Relaxed point defects in Cr5N6 (P63/mcm)

Each is one defect in a periodic cell, named by the atoms that it adds and removes. Nearby atoms may have rearranged, and its site needn't be the most stable one. Unless it was free, the lattice is the bulk crystal's, which may come from another functional.

One interstitial Mg atom (Cr40MgN48, net moment 1.2 μB), relaxed in r2SCAN+U with the lattice free:
89
Lattice="-9.6068 0 0.003 4.8034 -8.3702 -0.0015 4.8003 0 9.993" pbc="T T T"
N -1.7 -8.368 1.306
N -3.956 -6.924 1.308
N 0.838 -6.93 1.308
N -1.567 -5.648 1.311
N 3.237 -5.627 1.266
N -4.083 -4.187 1.299
N 0.727 -4.187 1.258
N -6.37 -2.746 1.269
N -1.567 -2.726 1.311
N -3.956 -1.45 1.308
N 0.838 -1.444 1.308
N -1.7 -0.005 1.306
Cr -0.776 -7.031 2.5
Cr 4.039 -7.01 2.481
Cr -3.169 -5.537 2.497
Cr 1.633 -5.546 2.513
Cr -5.622 -4.187 2.513
Cr -0.841 -4.187 2.488
Cr -3.169 -2.837 2.497
Cr 1.633 -2.827 2.513
Cr -5.568 -1.364 2.484
Cr -0.776 -1.343 2.5
Cr -8.047 -0.002 2.5
Cr -3.243 -0.001 2.498
N 3.099 -8.368 3.684
N 0.84 -6.926 3.69
N 5.64 -6.923 3.678
N -1.561 -5.641 3.681
N 3.245 -5.641 3.677
N -4.095 -4.187 3.698
N 0.704 -4.187 3.68
N -1.561 -2.733 3.681
N 3.245 -2.733 3.677
N -3.967 -1.451 3.681
N 0.84 -1.448 3.69
N -6.508 -0.006 3.687
Cr -2.407 -6.957 4.988
Cr 2.395 -6.957 4.99
Cr -0.006 -5.601 4.989
Cr 4.797 -5.611 4.987
Cr -4.81 -2.763 4.99
Cr -0.006 -2.772 4.989
Cr -2.407 -1.416 4.988
Cr 2.395 -1.416 4.99
N 6.495 -8.368 6.291
N -0.852 -6.926 6.288
N 3.955 -6.923 6.297
N -3.258 -5.641 6.301
N 1.548 -5.641 6.297
N -0.716 -4.187 6.298
N 4.082 -4.187 6.28
N -3.258 -2.733 6.301
N 1.548 -2.733 6.297
N -5.652 -1.451 6.3
N -0.852 -1.448 6.288
N -3.111 -0.006 6.294
Cr 0.763 -7.031 7.477
Cr 5.555 -7.01 7.494
Cr -1.646 -5.546 7.465
Cr 3.156 -5.537 7.481
Cr 0.829 -4.187 7.49
Cr 5.609 -4.187 7.465
Cr -1.646 -2.827 7.465
Cr 3.156 -2.837 7.481
Cr -4.051 -1.364 7.497
Cr 0.763 -1.343 7.477
Cr -1.573 -0.002 7.481
Cr 3.231 -0.001 7.48
N 1.688 -8.368 8.672
N -0.851 -6.93 8.67
N 3.943 -6.924 8.67
N 1.555 -5.648 8.667
N 6.357 -5.627 8.709
N -0.739 -4.187 8.719
N 4.071 -4.187 8.679
N -3.249 -2.746 8.712
N 1.555 -2.726 8.667
N 3.943 -1.45 8.67
N -0.851 -1.444 8.67
N 1.688 -0.005 8.672
Cr 2.394 -6.953 9.985
Cr 7.197 -7.018 9.984
Cr 0.062 -5.632 9.982
Cr 4.726 -5.632 9.989
Mg 7.197 -4.187 9.984
Cr 0.062 -2.741 9.982
Cr 4.726 -2.741 9.989
Cr -2.41 -1.356 9.987
Cr 2.394 -1.421 9.985
